Relaxed structures: Fd-3m ZnGa2O4(111) on R3m ZrCl2(0001)

2 cells of ZnGa2O4(111) on 6 of ZrCl2(0001), with [1-10] along [10-10]; the film is strained by −0.3% and −0.3% in the plane and +0.2% along its normal. The learned potential PET-MAD placed the film on the substrate, for up to three pairs of terminations. DFT then relaxed up to 6 Å on each side of the interface, with the rest of the substrate held and the rest of the film rigid, and the same atoms of each slab alone.

The interface (48 Cl, 32 Ga, 64 O, 16 Zn and 24 Zr atoms), relaxed in r2SCAN+rVV10:
184
Lattice="0 5.8697 0 -10.1667 0 0 0 0 57.6" pbc="T T F"
Cl -8.472 0.977 6.9
Cl -5.083 0.977 6.9
Cl -1.694 0.977 6.9
Cl -6.777 3.912 6.9
Cl -3.389 3.912 6.9
Cl 0 3.912 6.9
Zr -6.778 0 8.617
Zr -3.389 0 8.617
Zr -0.001 0 8.617
Zr -8.473 2.935 8.617
Zr -5.084 2.935 8.617
Zr -1.695 2.935 8.617
Cl -8.472 0.978 10.331
Cl -5.083 0.978 10.331
Cl -1.694 0.978 10.331
Cl -6.778 3.913 10.331
Cl -3.389 3.913 10.331
Cl 0 3.913 10.331
Cl -6.778 0 13.354
Cl -3.389 0 13.354
Cl 0 0 13.354
Cl -8.472 2.935 13.354
Cl -5.083 2.935 13.354
Cl -1.694 2.935 13.354
Zr -6.778 1.957 15.068
Zr -3.389 1.957 15.068
Zr 0 1.957 15.068
Zr -8.472 4.891 15.068
Zr -5.083 4.891 15.068
Zr -1.694 4.891 15.068
Cl -6.778 0 16.782
Cl -3.389 0 16.782
Cl 0 0 16.782
Cl -8.472 2.935 16.782
Cl -5.083 2.935 16.782
Cl -1.694 2.935 16.782
Cl -6.778 1.957 19.829
Cl -3.389 1.957 19.829
Cl 0 1.957 19.829
Cl -8.472 4.891 19.829
Cl -5.083 4.891 19.829
Cl -1.694 4.891 19.829
Zr -8.472 0.978 21.542
Zr -5.083 0.978 21.542
Zr -1.694 0.978 21.542
Zr -6.778 3.913 21.542
Zr -3.389 3.913 21.542
Zr 0 3.913 21.542
Cl -6.778 1.957 23.257
Cl -3.389 1.957 23.257
Cl 0 1.957 23.257
Cl -8.472 4.891 23.257
Cl -5.083 4.891 23.257
Cl -1.694 4.891 23.257
Cl -8.454 0.977 26.314
Cl -5.092 0.982 26.34
Cl -1.719 0.976 26.299
Cl -6.766 3.923 26.33
Cl -3.414 3.922 26.328
Cl 0.001 3.913 26.317
Zr -0.011 0.04 28.004
Zr -8.437 2.926 28.028
Zr -1.729 2.92 28.012
Zr -3.401 0.01 28.053
Zr -5.096 2.929 28.063
Zr -6.77 5.867 28.064
Cl -8.488 0.981 29.746
Cl -3.386 3.909 29.747
Cl -0.016 3.931 29.7
Cl -5.086 0.981 29.77
Cl -1.69 0.984 29.753
Cl -6.785 3.908 29.769
Ga -0.392 4.316 31.952
Zn -8.795 1.394 32.707
Zn -3.868 4.331 32.689
O -1.957 4.334 32.824
O -9.818 5.699 32.813
O -4.675 0.052 32.896
O -7.027 1.399 32.918
O -4.679 2.74 32.89
O -9.808 2.962 32.864
O -7.237 4.333 33.032
O -2.043 1.404 33.073
Ga -3.818 1.4 33.907
Ga -6.293 2.859 33.912
Ga -6.294 5.807 33.913
Ga -1.294 2.811 34.141
Ga -8.772 4.326 34.15
Ga -1.297 5.858 34.127
O -5.469 1.398 35.044
O -0.394 4.34 35.01
O -2.862 0.049 35.228
O -0.511 1.396 35.238
O -2.863 2.752 35.231
O -7.953 2.984 35.231
O -5.649 4.334 35.179
O -7.958 5.682 35.222
Zn -8.819 1.397 35.913
Zn -3.842 4.336 35.88
Ga -7.131 4.334 36.448
Ga -2.137 1.398 36.48
Zn -5.49 1.4 36.989
Zn -0.391 4.335 37.065
O -1.325 0.065 37.722
O -3.632 1.402 37.719
O -1.329 2.735 37.72
O -6.409 3 37.722
O -8.715 4.337 37.719
O -6.412 5.67 37.72
O -8.874 1.401 37.829
O -3.791 4.336 37.829
Ga -0.401 1.4 38.869
Ga -8.027 2.868 38.869
Ga -2.942 2.869 38.87
Ga -5.484 4.335 38.869
Ga -8.025 5.804 38.87
Ga -2.944 5.803 38.869
O -2.094 1.4 39.909
O -7.178 4.335 39.909
O -9.639 0.066 40.019
O -7.337 1.4 40.02
O -9.643 2.737 40.018
O -4.556 3.001 40.019
O -2.253 4.335 40.02
O -4.56 5.671 40.018
Zn -5.485 1.401 40.679
Zn -0.402 4.336 40.679
Ga -8.874 1.401 41.278
Ga -3.791 4.335 41.278
Zn -2.094 1.401 41.876
Zn -7.178 4.335 41.876
O -8.103 0.065 42.538
O -0.243 1.402 42.536
O -8.107 2.735 42.536
O -3.02 3 42.538
O -5.327 4.337 42.536
O -3.023 5.67 42.536
O -5.486 1.401 42.646
O -0.402 4.336 42.646
Ga -7.179 1.4 43.686
Ga -9.719 2.869 43.687
Ga -4.638 2.868 43.686
Ga -2.095 4.335 43.686
Ga -9.722 5.803 43.686
Ga -4.636 5.804 43.687
O -8.872 1.4 44.726
O -3.789 4.335 44.726
O -6.25 0.066 44.836
O -3.948 1.4 44.837
O -6.254 2.737 44.835
O -1.167 3.001 44.836
O -9.031 4.335 44.837
O -1.171 5.671 44.835
Zn -2.107 1.402 45.51
Zn -7.172 4.336 45.569
Ga -5.525 1.402 46.115
Ga -0.363 4.337 46.088
Zn -8.821 1.402 46.687
Zn -3.843 4.337 46.652
O -4.688 0.058 47.321
O -4.689 2.745 47.319
O -9.817 2.979 47.319
O -1.992 4.338 47.342
O -9.818 5.694 47.318
O -7.011 1.401 47.358
O -7.2 4.336 47.497
O -2.104 1.403 47.6
Ga -3.899 1.403 48.425
Ga -1.194 2.928 48.452
Ga -1.192 5.748 48.452
Ga -6.378 2.874 48.637
Ga -6.378 5.799 48.637
Ga -8.844 4.336 48.652
O -5.434 1.403 49.499
O -0.447 4.337 49.482
O -7.994 2.982 49.629
O -5.624 4.337 49.592
O -7.991 5.686 49.631
O -2.845 0.026 49.801
O -0.52 1.401 49.779
O -2.845 2.779 49.801
Zn -3.884 4.338 49.917
Zn -8.77 1.399 49.962
Ga -2.086 1.403 50.658

The strained slab of Fd-3m ZnGa2O4(111) alone (32 Ga, 64 O and 16 Zn atoms), relaxed in r2SCAN+rVV10:
112
Lattice="0 5.8697 0 -10.1667 0 0 0 0 32" pbc="T T F"
Ga -0.416 4.342 6.634
Zn -8.773 1.407 7.335
Zn -3.905 4.342 7.34
O -9.82 2.955 7.452
O -1.988 4.342 7.493
O -9.821 5.729 7.451
O -4.682 0.054 7.662
O -7.042 1.407 7.701
O -4.683 2.76 7.661
O -2.063 1.407 7.79
O -7.237 4.342 7.776
Ga -3.83 1.407 8.643
Ga -6.297 2.87 8.66
Ga -6.297 5.814 8.66
Ga -1.312 0.003 8.828
Ga -1.312 2.812 8.828
Ga -8.765 4.342 8.862
O -0.394 4.342 9.668
O -5.471 1.407 9.793
O -0.508 1.407 9.931
O -5.659 4.342 9.927
O -2.851 0.05 9.959
O -2.852 2.764 9.958
O -7.976 2.999 9.961
O -7.976 5.685 9.96
Zn -8.826 1.407 10.632
Zn -3.847 4.342 10.6
Ga -2.138 1.408 11.199
Ga -7.143 4.342 11.178
Zn -5.494 1.408 11.727
Zn -0.394 4.343 11.783
O -1.329 0.073 12.446
O -3.636 1.41 12.443
O -1.333 2.743 12.444
O -6.412 3.008 12.446
O -8.719 4.345 12.443
O -6.416 5.678 12.444
O -8.878 1.409 12.553
O -3.795 4.344 12.553
Ga -0.405 1.408 13.593
Ga -8.031 2.876 13.593
Ga -2.945 2.877 13.594
Ga -5.488 4.343 13.593
Ga -8.029 5.812 13.594
Ga -2.948 5.811 13.593
O -2.098 1.408 14.633
O -7.181 4.343 14.633
O -9.643 0.074 14.743
O -7.34 1.408 14.745
O -9.647 2.745 14.742
O -4.56 3.009 14.743
O -2.257 4.343 14.745
O -4.563 5.68 14.742
Zn -5.489 1.409 15.403
Zn -0.406 4.344 15.403
Ga -8.878 1.409 16.002
Ga -3.795 4.344 16.002
Zn -2.098 1.409 16.6
Zn -7.181 4.344 16.6
O -8.107 0.073 17.262
O -0.247 1.41 17.26
O -8.111 2.743 17.26
O -3.023 3.008 17.262
O -5.33 4.345 17.26
O -3.027 5.678 17.26
O -5.489 1.409 17.37
O -0.406 4.344 17.37
Ga -7.183 1.408 18.41
Ga -9.723 2.877 18.411
Ga -4.642 2.876 18.41
Ga -2.099 4.343 18.41
Ga -9.726 5.811 18.41
Ga -4.64 5.812 18.411
O -8.876 1.408 19.45
O -3.792 4.343 19.45
O -6.254 0.074 19.56
O -3.951 1.408 19.561
O -6.258 2.745 19.558
O -1.171 3.009 19.56
O -9.035 4.343 19.561
O -1.174 5.68 19.558
Zn -2.11 1.41 20.234
Zn -7.176 4.345 20.293
Ga -5.529 1.411 20.839
Ga -0.366 4.346 20.812
Zn -8.825 1.411 21.412
Zn -3.847 4.345 21.376
O -4.692 0.067 22.046
O -4.692 2.753 22.043
O -9.821 2.987 22.043
O -9.822 5.703 22.042
O -7.014 1.409 22.082
O -1.996 4.346 22.066
O -7.204 4.344 22.221
O -2.108 1.411 22.324
Ga -3.903 1.411 23.149
Ga -1.197 2.937 23.175
Ga -1.196 5.756 23.176
Ga -6.382 2.882 23.361
Ga -8.847 4.344 23.376
Ga -6.382 5.808 23.361
O -5.438 1.411 24.223
O -0.451 4.346 24.206
O -5.628 4.345 24.317
O -7.998 2.99 24.353
O -7.995 5.694 24.355
O -2.849 0.034 24.525
O -0.524 1.409 24.503
O -2.849 2.788 24.525
Zn -3.888 4.346 24.641
Zn -8.774 1.408 24.686
Ga -2.089 1.411 25.382
